Relaxed structures: R-3m LiPb(11-20) on I4/mmm Li2CN2(101)

4 cells of LiPb(11-20) on 4 of Li2CN2(101), with [1-102] along [11-1]; the film is strained by +1.6% and −3.7% in the plane and +1.4% along its normal. The learned potential PET-MAD placed the film on the substrate, for up to three pairs of terminations. DFT then relaxed up to 6 Å on each side of the interface, with the rest of the substrate held and the rest of the film rigid, and the same atoms of each slab alone.

The interface (24 C, 68 Li, 48 N and 20 Pb atoms), relaxed in r2SCAN+rVV10:
160
Lattice="-1.8176 4.7268 0 -12.7232 -4.7268 0 0 0 44.8" pbc="T T F"
Li -10.906 -0.45 6.946
Li -7.27 -0.451 6.946
Li -3.635 -0.451 6.946
Li -1.818 4.276 6.946
N -12.721 -1.202 7.238
N -9.085 -1.202 7.238
N -5.45 -1.202 7.238
N -3.633 3.525 7.238
C -12.722 -2.346 7.664
C -9.087 -2.346 7.664
C -7.269 2.38 7.664
C -3.634 2.38 7.664
N -12.723 -3.498 8.099
N -10.906 1.228 8.099
N -7.27 1.228 8.099
N -3.635 1.228 8.099
Li -12.722 0.399 8.5
Li -9.087 0.399 8.5
Li -5.452 0.399 8.5
Li -1.817 0.399 8.5
Li -12.726 -3.586 10.16
Li -10.908 1.141 10.16
Li -7.273 1.141 10.16
Li -3.638 1.141 10.16
N -12.725 0.27 10.552
N -9.089 0.27 10.552
N -5.454 0.27 10.552
N -1.819 0.27 10.552
C -12.724 -0.865 11.012
C -9.089 -0.865 11.012
C -5.454 -0.865 11.012
C -3.636 3.862 11.012
N -12.723 -2 11.473
N -9.088 -2 11.473
N -5.453 -2 11.473
N -3.635 2.727 11.473
Li -10.906 -2.879 11.839
Li -9.088 1.848 11.839
Li -5.453 1.848 11.839
Li -1.818 1.848 11.839
Li -12.723 -2.18 13.517
Li -9.088 -2.18 13.517
Li -7.27 2.547 13.517
Li -3.635 2.547 13.517
N -10.906 -3.058 13.883
N -9.088 1.669 13.883
N -5.453 1.669 13.883
N -1.818 1.669 13.883
C -12.723 0.533 14.356
C -9.088 0.533 14.356
C -5.453 0.533 14.356
C -1.818 0.533 14.356
N -12.723 -0.603 14.829
N -9.088 -0.603 14.829
N -5.453 -0.602 14.829
N -1.818 -0.602 14.829
Li -10.906 -1.481 15.195
Li -7.27 -1.481 15.195
Li -5.453 3.246 15.195
Li -1.818 3.246 15.195
Li -12.723 -0.782 16.873
Li -9.088 -0.782 16.873
Li -5.453 -0.782 16.873
Li -3.635 3.945 16.873
N -10.906 -1.66 17.238
N -7.27 -1.66 17.238
N -5.453 3.067 17.238
N -1.818 3.067 17.238
C -10.906 -2.796 17.712
C -9.088 1.931 17.712
C -5.453 1.931 17.712
C -1.818 1.931 17.712
N -10.906 -3.931 18.185
N -9.088 0.795 18.185
N -5.453 0.795 18.185
N -1.818 0.795 18.185
Li -10.906 -0.083 18.55
Li -7.27 -0.083 18.55
Li -3.635 -0.083 18.55
Li -1.818 4.644 18.55
Li -12.723 0.616 20.228
Li -9.088 0.616 20.228
Li -5.453 0.616 20.228
Li -1.818 0.616 20.228
N -3.626 -0.279 20.589
N -10.915 -0.232 20.596
N -7.265 -0.212 20.597
N -1.817 4.441 20.596
C -10.934 -1.373 21.048
C -7.276 -1.363 21.024
C -5.408 3.321 21.08
C -1.815 3.313 21.082
N -7.287 -2.514 21.447
N -10.95 -2.513 21.503
N -5.378 2.196 21.57
N -1.81 2.185 21.568
Li -12.719 -3.436 21.903
Li -9.109 -3.336 21.856
Li -3.612 1.259 21.941
Li -7.256 1.404 21.88
Li -7.29 -2.623 23.49
Li -10.938 -2.579 23.556
Li -1.78 1.991 23.605
Li -5.4 1.982 23.651
N -10.949 1.325 23.909
N -7.292 1.346 23.915
N -12.682 -3.594 23.952
N -3.563 1.019 23.994
C -7.293 0.158 24.246
C -10.983 0.185 24.358
C -12.686 -4.713 24.454
C -3.519 -0.09 24.523
N -7.291 -1.016 24.567
N -11.007 -0.944 24.849
N -3.492 -1.203 25.049
N -1.783 3.62 24.967
Li -5.525 -1.771 25.107
Li -9.074 -1.71 25.156
Li -12.691 -2.01 25.267
Li -3.511 2.602 25.281
Li -11.125 -0.132 26.853
Li -5.35 3.208 27.149
Li -1.814 3.975 27.058
Pb -5.799 0.159 27.823
Pb -2.522 1.155 27.858
Pb -11.923 -2.745 27.981
Li -8.209 1.815 27.975
Pb -8.782 -1.325 28.079
Pb -12.877 -0.291 30.048
Pb -3.356 3.342 29.993
Pb -9.749 0.912 30.277
Pb -6.435 2.086 30.29
Li -7.082 -0.902 30.407
Li -3.986 0.287 30.359
Li -0.874 1.501 30.425
Li -10.417 -2.059 30.458
Pb -12.008 -2.503 32.89
Pb -8.827 -1.321 32.89
Pb -5.646 -0.139 32.89
Li -11.326 0.451 32.89
Pb -2.466 1.042 32.89
Li -8.146 1.633 32.89
Li -4.965 2.815 32.89
Li -1.784 3.997 32.89
Li -10.426 -1.893 35.346
Li -7.245 -0.712 35.346
Li -4.064 0.47 35.346
Li -0.883 1.652 35.346
Pb -12.927 -0.121 35.444
Pb -9.746 1.06 35.444
Pb -6.565 2.242 35.444
Pb -3.385 3.424 35.444
Pb -12.012 -2.5 37.908
Pb -8.832 -1.318 37.908
Pb -5.651 -0.136 37.908
Li -11.329 0.455 37.928
Pb -2.47 1.045 37.908
Li -8.148 1.637 37.928
Li -4.967 2.819 37.928
Li -1.786 4 37.928

The strained slab of R-3m LiPb(11-20) alone (20 Li and 20 Pb atoms), relaxed in r2SCAN+rVV10:
40
Lattice="-1.8176 4.7268 0 -12.7232 -4.7268 0 0 0 24" pbc="T T F"
Li -11.282 0.497 6.883
Li -8.1 1.68 6.88
Li -4.917 2.861 6.883
Li -1.737 4.042 6.884
Pb -11.974 -2.427 6.956
Pb -8.793 -1.243 6.956
Pb -5.612 -0.062 6.957
Pb -2.43 1.118 6.955
Pb -13.031 0.322 9.39
Pb -9.85 1.503 9.388
Pb -6.669 2.685 9.388
Pb -3.489 3.867 9.389
Li -10.556 -1.391 9.488
Li -7.375 -0.209 9.489
Li -4.193 0.972 9.488
Li -1.014 2.155 9.488
Pb -12.02 -2.304 12.008
Pb -8.839 -1.123 12.008
Pb -5.658 0.059 12.008
Li -11.338 0.65 12.008
Pb -2.478 1.241 12.008
Li -8.158 1.832 12.008
Li -4.977 3.013 12.008
Li -1.796 4.195 12.008
Li -10.437 -1.695 14.463
Li -7.257 -0.513 14.463
Li -4.076 0.668 14.463
Li -0.895 1.85 14.463
Pb -12.939 0.077 14.562
Pb -9.758 1.259 14.562
Pb -6.577 2.44 14.562
Pb -3.397 3.622 14.562
Pb -12.024 -2.301 17.026
Pb -8.844 -1.12 17.026
Pb -5.663 0.062 17.026
Li -11.341 0.654 17.045
Pb -2.482 1.244 17.026
Li -8.16 1.835 17.045
Li -4.979 3.017 17.045
Li -1.798 4.199 17.045
